Relaxed structures from a DFT study of HI adsorbed on bare Rh(111)

They can include metastable forms and reference structures, such as a clean host or a free molecule. Learned potentials proposed many of the starting structures, and made any amorphous part.

A slab (HIRh64), relaxed in r2SCAN+rVV10 with the first 32 atoms held:
66
Lattice="10.7142 0 0 -5.3571 9.2788 0 0 0 23" pbc="T T F"
Rh 0 1.546 5
Rh 2.679 1.546 5
Rh 5.357 1.546 5
Rh 8.036 1.546 5
Rh -1.339 3.866 5
Rh 1.339 3.866 5
Rh 4.018 3.866 5
Rh 6.696 3.866 5
Rh -2.679 6.186 5
Rh 0 6.186 5
Rh 2.679 6.186 5
Rh 5.357 6.186 5
Rh -4.018 8.506 5
Rh -1.339 8.506 5
Rh 1.339 8.506 5
Rh 4.018 8.506 5
Rh 1.339 0.773 7.187
Rh 4.018 0.773 7.187
Rh 6.696 0.773 7.187
Rh 9.375 0.773 7.187
Rh 0 3.093 7.187
Rh 2.679 3.093 7.187
Rh 5.357 3.093 7.187
Rh 8.036 3.093 7.187
Rh -1.339 5.413 7.187
Rh 1.339 5.413 7.187
Rh 4.018 5.413 7.187
Rh 6.696 5.413 7.187
Rh -2.679 7.732 7.187
Rh 0 7.732 7.187
Rh 2.679 7.732 7.187
Rh 5.357 7.732 7.187
Rh 10.711 0.002 9.322
Rh 1.34 2.32 9.33
Rh 4.017 2.318 9.336
Rh 6.69 2.318 9.335
Rh 9.371 2.324 9.329
Rh -2.68 4.644 9.33
Rh 2.674 4.646 9.334
Rh 5.355 4.643 9.334
Rh -4.017 6.961 9.341
Rh 1.328 6.964 9.342
Rh 4.011 6.959 9.336
Rh -0.005 9.273 9.345
Rh 2.668 9.277 9.347
Rh -0.003 4.654 9.354
Rh -1.339 6.962 9.352
Rh -2.667 9.268 9.363
Rh -0.007 1.557 11.482
Rh 2.663 1.578 11.493
Rh 5.348 1.587 11.489
Rh 8.041 1.563 11.483
Rh -1.351 3.864 11.483
Rh 1.337 3.855 11.485
Rh 4.009 3.87 11.486
Rh 6.689 3.867 11.485
Rh -2.719 6.148 11.512
Rh 0.006 6.132 11.537
Rh 2.702 6.171 11.492
Rh 5.336 6.183 11.491
Rh -4.076 8.534 11.512
Rh 1.39 8.54 11.516
Rh 4.021 8.514 11.48
Rh -1.367 8.549 11.576
H -2.806 7.731 12.454
I 0.137 7.727 13.661

A slab (HIRh64), relaxed in rev-vdW-DF2 with the first 32 atoms held:
66
Lattice="10.7806 0 0 -5.3903 9.3363 0 0 0 23.1426" pbc="T T F"
Rh 0 1.556 5.031
Rh 2.696 1.556 5.031
Rh 5.39 1.556 5.031
Rh 8.086 1.556 5.031
Rh -1.347 3.89 5.031
Rh 1.347 3.89 5.031
Rh 4.043 3.89 5.031
Rh 6.737 3.89 5.031
Rh -2.696 6.224 5.031
Rh 0 6.224 5.031
Rh 2.696 6.224 5.031
Rh 5.39 6.224 5.031
Rh -4.043 8.559 5.031
Rh -1.347 8.559 5.031
Rh 1.347 8.559 5.031
Rh 4.043 8.559 5.031
Rh 1.347 0.778 7.232
Rh 4.043 0.778 7.232
Rh 6.737 0.778 7.232
Rh 9.433 0.778 7.232
Rh 0 3.112 7.232
Rh 2.696 3.112 7.232
Rh 5.39 3.112 7.232
Rh 8.086 3.112 7.232
Rh -1.347 5.447 7.232
Rh 1.347 5.447 7.232
Rh 4.043 5.447 7.232
Rh 6.738 5.447 7.232
Rh -2.696 7.78 7.232
Rh 0 7.78 7.232
Rh 2.696 7.78 7.232
Rh 5.39 7.78 7.232
Rh 0 0.002 9.393
Rh 8.074 0 9.395
Rh -1.351 2.34 9.394
Rh 1.344 2.337 9.396
Rh 4.039 2.337 9.395
Rh 6.731 2.338 9.396
Rh -2.697 4.674 9.396
Rh -0.004 4.683 9.413
Rh 2.689 4.674 9.396
Rh 5.386 4.671 9.396
Rh -4.044 7.006 9.393
Rh -1.355 7.004 9.408
Rh 1.337 7.004 9.401
Rh 4.037 7.005 9.398
Rh -2.689 9.332 9.413
Rh -0.011 9.335 9.404
Rh -0.009 1.561 11.562
Rh 2.684 1.573 11.562
Rh 5.387 1.576 11.562
Rh 8.08 1.562 11.56
Rh -1.359 3.873 11.559
Rh 1.347 3.885 11.561
Rh 4.035 3.895 11.563
Rh 6.727 3.893 11.563
Rh -2.744 6.208 11.579
Rh 0.007 6.197 11.618
Rh 2.703 6.225 11.563
Rh 5.381 6.228 11.563
Rh -4.076 8.569 11.561
Rh -1.38 8.59 11.617
Rh 1.377 8.583 11.552
Rh 4.036 8.564 11.561
I -0.897 7.263 13.87
H 0.491 8.088 14.42

A slab (HIRh64), relaxed in vdW-DF2 with the first 32 atoms held:
66
Lattice="11.1738 0 0 -5.5869 9.6768 0 0 0 23.9867" pbc="T T F"
Rh 0 1.612 5.214
Rh 2.794 1.612 5.214
Rh 5.587 1.612 5.214
Rh 8.381 1.612 5.214
Rh -1.396 4.032 5.214
Rh 1.396 4.032 5.214
Rh 4.19 4.032 5.214
Rh 6.983 4.032 5.214
Rh -2.794 6.451 5.214
Rh 0 6.451 5.214
Rh 2.794 6.451 5.214
Rh 5.587 6.451 5.214
Rh -4.19 8.871 5.214
Rh -1.396 8.871 5.214
Rh 1.396 8.871 5.214
Rh 4.19 8.871 5.214
Rh 1.396 0.806 7.495
Rh 4.19 0.806 7.495
Rh 6.983 0.806 7.495
Rh 9.777 0.806 7.495
Rh 0 3.226 7.495
Rh 2.794 3.226 7.495
Rh 5.587 3.226 7.495
Rh 8.381 3.226 7.495
Rh -1.396 5.645 7.495
Rh 1.396 5.645 7.495
Rh 4.19 5.645 7.495
Rh 6.983 5.645 7.495
Rh -2.794 8.064 7.495
Rh 0 8.064 7.495
Rh 2.794 8.064 7.495
Rh 5.587 8.064 7.495
Rh 2.791 -0.001 9.732
Rh 5.582 -0.001 9.733
Rh 8.372 -0.001 9.733
Rh 11.169 0.003 9.734
Rh -1.4 2.427 9.733
Rh 1.389 2.426 9.734
Rh 4.185 2.422 9.734
Rh 6.978 2.423 9.735
Rh -2.796 4.843 9.732
Rh 2.785 4.843 9.731
Rh 5.581 4.841 9.734
Rh -4.191 7.26 9.733
Rh 4.181 7.261 9.735
Rh -0.005 4.854 9.756
Rh -1.396 7.257 9.754
Rh 1.38 7.254 9.757
Rh -0.008 1.614 11.982
Rh 2.786 1.616 11.981
Rh 5.579 1.621 11.983
Rh 8.372 1.617 11.983
Rh -1.415 4.019 11.973
Rh 1.403 4.016 11.976
Rh 4.185 4.035 11.984
Rh 6.973 4.035 11.983
Rh -2.827 6.456 11.979
Rh 2.81 6.454 11.976
Rh 5.58 6.456 11.982
Rh -4.202 8.877 11.984
Rh -1.418 8.896 11.98
Rh 1.399 8.892 11.974
Rh 4.185 8.877 11.982
Rh 0.002 6.45 12.1
I -0.218 6.562 14.895
H 1.133 5.758 15.414

A slab (HIRh64), relaxed in RPBE with the first 32 atoms held:
66
Lattice="10.8985 0 0 -5.4492 9.4384 0 0 0 23.3956" pbc="T T F"
Rh 0 1.573 5.086
Rh 2.725 1.573 5.086
Rh 5.449 1.573 5.086
Rh 8.174 1.573 5.086
Rh -1.362 3.933 5.086
Rh 1.362 3.933 5.086
Rh 4.087 3.933 5.086
Rh 6.811 3.933 5.086
Rh -2.725 6.292 5.086
Rh 0 6.292 5.086
Rh 2.725 6.292 5.086
Rh 5.449 6.292 5.086
Rh -4.087 8.652 5.086
Rh -1.362 8.652 5.086
Rh 1.362 8.652 5.086
Rh 4.087 8.652 5.086
Rh 1.362 0.786 7.311
Rh 4.087 0.786 7.311
Rh 6.811 0.786 7.311
Rh 9.536 0.786 7.311
Rh 0 3.146 7.311
Rh 2.725 3.146 7.311
Rh 5.449 3.146 7.311
Rh 8.174 3.146 7.311
Rh -1.362 5.506 7.311
Rh 1.362 5.506 7.311
Rh 4.087 5.506 7.311
Rh 6.811 5.506 7.311
Rh -2.725 7.865 7.311
Rh 0 7.865 7.311
Rh 2.725 7.865 7.311
Rh 5.449 7.865 7.311
Rh 0 0.002 9.492
Rh 8.162 0 9.493
Rh -1.366 2.367 9.492
Rh 1.359 2.363 9.496
Rh 4.083 2.362 9.494
Rh 6.804 2.363 9.495
Rh -2.727 4.724 9.493
Rh -0.005 4.74 9.519
Rh 2.718 4.725 9.495
Rh 5.444 4.722 9.494
Rh -4.09 7.083 9.491
Rh -1.371 7.081 9.509
Rh 1.351 7.08 9.501
Rh 4.08 7.082 9.496
Rh -2.715 9.432 9.518
Rh -0.012 9.437 9.505
Rh -0.01 1.577 11.682
Rh 2.713 1.591 11.685
Rh 5.444 1.593 11.683
Rh 8.168 1.579 11.68
Rh -1.376 3.915 11.679
Rh 1.362 3.927 11.684
Rh 4.078 3.938 11.684
Rh 6.799 3.935 11.684
Rh -2.779 6.273 11.693
Rh 2.732 6.293 11.684
Rh 5.438 6.296 11.684
Rh -4.122 8.662 11.682
Rh 1.393 8.678 11.668
Rh 4.08 8.658 11.68
Rh 0.003 6.268 11.757
Rh -1.393 8.68 11.755
I -0.939 7.321 14.068
H 0.374 8.095 14.807

A slab (HIRh64), relaxed in rev-vdW-DF2 with the first 32 atoms held:
66
Lattice="10.7806 0 0 -5.3903 9.3363 0 0 0 23.1426" pbc="T T F"
Rh 0 1.556 5.031
Rh 2.696 1.556 5.031
Rh 5.39 1.556 5.031
Rh 8.086 1.556 5.031
Rh -1.347 3.89 5.031
Rh 1.347 3.89 5.031
Rh 4.043 3.89 5.031
Rh 6.737 3.89 5.031
Rh -2.696 6.224 5.031
Rh 0 6.224 5.031
Rh 2.696 6.224 5.031
Rh 5.39 6.224 5.031
Rh -4.043 8.559 5.031
Rh -1.347 8.559 5.031
Rh 1.347 8.559 5.031
Rh 4.043 8.559 5.031
Rh 1.347 0.778 7.232
Rh 4.043 0.778 7.232
Rh 6.737 0.778 7.232
Rh 9.433 0.778 7.232
Rh 0 3.112 7.232
Rh 2.696 3.112 7.232
Rh 5.39 3.112 7.232
Rh 8.086 3.112 7.232
Rh -1.347 5.447 7.232
Rh 1.347 5.447 7.232
Rh 4.043 5.447 7.232
Rh 6.738 5.447 7.232
Rh -2.696 7.78 7.232
Rh 0 7.78 7.232
Rh 2.696 7.78 7.232
Rh 5.39 7.78 7.232
Rh 10.77 0.001 9.391
Rh 1.341 2.345 9.397
Rh 4.037 2.337 9.395
Rh 6.735 2.335 9.393
Rh 9.428 2.339 9.4
Rh -0.006 4.678 9.414
Rh 2.689 4.678 9.404
Rh 5.385 4.671 9.392
Rh 8.084 4.669 9.391
Rh -1.342 6.998 9.405
Rh 1.343 7.004 9.404
Rh 4.032 6.999 9.404
Rh 6.733 7.003 9.395
Rh -2.692 9.335 9.389
Rh 0.005 9.334 9.404
Rh 2.683 9.335 9.408
Rh 4.064 8.573 11.55
Rh -0.003 1.528 11.579
Rh 2.699 1.553 11.559
Rh 5.38 1.573 11.559
Rh 8.068 1.566 11.562
Rh -1.393 3.904 11.589
Rh 1.371 3.874 11.576
Rh 4.048 3.884 11.559
Rh 6.729 3.892 11.558
Rh -2.715 6.227 11.559
Rh -0.043 6.228 11.612
Rh 2.729 6.208 11.614
Rh 5.399 6.223 11.56
Rh -4.049 8.562 11.553
Rh -1.385 8.578 11.553
Rh 1.337 8.602 11.612
H -0.02 3.109 12.546
I 1.361 7.005 13.741

A slab (HIRh64), relaxed in vdW-DF2 with the first 32 atoms held:
66
Lattice="11.1738 0 0 -5.5869 9.6768 0 0 0 23.9867" pbc="T T F"
Rh 0 1.612 5.214
Rh 2.794 1.612 5.214
Rh 5.587 1.612 5.214
Rh 8.381 1.612 5.214
Rh -1.396 4.032 5.214
Rh 1.396 4.032 5.214
Rh 4.19 4.032 5.214
Rh 6.983 4.032 5.214
Rh -2.794 6.451 5.214
Rh 0 6.451 5.214
Rh 2.794 6.451 5.214
Rh 5.587 6.451 5.214
Rh -4.19 8.871 5.214
Rh -1.396 8.871 5.214
Rh 1.396 8.871 5.214
Rh 4.19 8.871 5.214
Rh 1.396 0.806 7.495
Rh 4.19 0.806 7.495
Rh 6.983 0.806 7.495
Rh 9.777 0.806 7.495
Rh 0 3.226 7.495
Rh 2.794 3.226 7.495
Rh 5.587 3.226 7.495
Rh 8.381 3.226 7.495
Rh -1.396 5.645 7.495
Rh 1.396 5.645 7.495
Rh 4.19 5.645 7.495
Rh 6.983 5.645 7.495
Rh -2.794 8.064 7.495
Rh 0 8.064 7.495
Rh 2.794 8.064 7.495
Rh 5.587 8.064 7.495
Rh 11.162 0.001 9.729
Rh 1.39 2.431 9.735
Rh 4.184 2.423 9.734
Rh 6.982 2.42 9.731
Rh 9.772 2.424 9.741
Rh -2.793 4.838 9.731
Rh 5.582 4.841 9.731
Rh 2.787 4.852 9.749
Rh -1.387 7.25 9.748
Rh 1.392 7.259 9.746
Rh 4.177 7.252 9.747
Rh 6.979 7.258 9.735
Rh -2.789 9.675 9.726
Rh 0.009 9.672 9.747
Rh -0.005 4.85 9.76
Rh 2.779 9.674 9.752
Rh 0.001 1.574 12.008
Rh 2.801 1.606 11.98
Rh 5.577 1.631 11.981
Rh 8.358 1.623 11.985
Rh -1.452 4.049 12.022
Rh 1.429 4.01 11.999
Rh 4.195 4.024 11.981
Rh 6.974 4.032 11.982
Rh 2.831 6.432 12.048
Rh -2.814 6.453 11.983
Rh -0.049 6.46 12.043
Rh 5.598 6.451 11.983
Rh -4.197 8.875 11.975
Rh -1.44 8.892 11.971
Rh 1.383 8.92 12.045
Rh 4.217 8.889 11.968
H -0.024 3.22 12.922
I 1.42 7.259 14.295

A slab (HIRh64), relaxed in RPBE with the first 32 atoms held:
66
Lattice="10.8985 0 0 -5.4492 9.4384 0 0 0 23.3956" pbc="T T F"
Rh 0 1.573 5.086
Rh 2.725 1.573 5.086
Rh 5.449 1.573 5.086
Rh 8.174 1.573 5.086
Rh -1.362 3.933 5.086
Rh 1.362 3.933 5.086
Rh 4.087 3.933 5.086
Rh 6.811 3.933 5.086
Rh -2.725 6.292 5.086
Rh 0 6.292 5.086
Rh 2.725 6.292 5.086
Rh 5.449 6.292 5.086
Rh -4.087 8.652 5.086
Rh -1.362 8.652 5.086
Rh 1.362 8.652 5.086
Rh 4.087 8.652 5.086
Rh 1.362 0.786 7.311
Rh 4.087 0.786 7.311
Rh 6.811 0.786 7.311
Rh 9.536 0.786 7.311
Rh 0 3.146 7.311
Rh 2.725 3.146 7.311
Rh 5.449 3.146 7.311
Rh 8.174 3.146 7.311
Rh -1.362 5.506 7.311
Rh 1.362 5.506 7.311
Rh 4.087 5.506 7.311
Rh 6.811 5.506 7.311
Rh -2.725 7.865 7.311
Rh 0 7.865 7.311
Rh 2.725 7.865 7.311
Rh 5.449 7.865 7.311
Rh 10.887 0 9.49
Rh 1.355 2.372 9.496
Rh 4.081 2.363 9.494
Rh 6.809 2.361 9.492
Rh 9.53 2.365 9.499
Rh -0.006 4.731 9.515
Rh 2.718 4.731 9.505
Rh 5.444 4.722 9.491
Rh 8.172 4.721 9.489
Rh -1.356 7.074 9.506
Rh 1.357 7.081 9.505
Rh 4.075 7.075 9.505
Rh 6.806 7.08 9.494
Rh -2.721 9.437 9.488
Rh 0.005 9.436 9.504
Rh 2.712 9.437 9.509
Rh -0.003 1.546 11.704
Rh 2.729 1.569 11.68
Rh 5.439 1.592 11.68
Rh 8.154 1.584 11.683
Rh -1.407 3.945 11.714
Rh 1.384 3.913 11.7
Rh 4.091 3.926 11.68
Rh 6.803 3.934 11.679
Rh -2.745 6.294 11.68
Rh -0.043 6.299 11.742
Rh 2.757 6.277 11.744
Rh 5.458 6.291 11.682
Rh -4.094 8.656 11.674
Rh -1.403 8.673 11.674
Rh 1.351 8.695 11.742
Rh 4.11 8.668 11.671
H -0.021 3.141 12.647
I 1.377 7.084 13.899
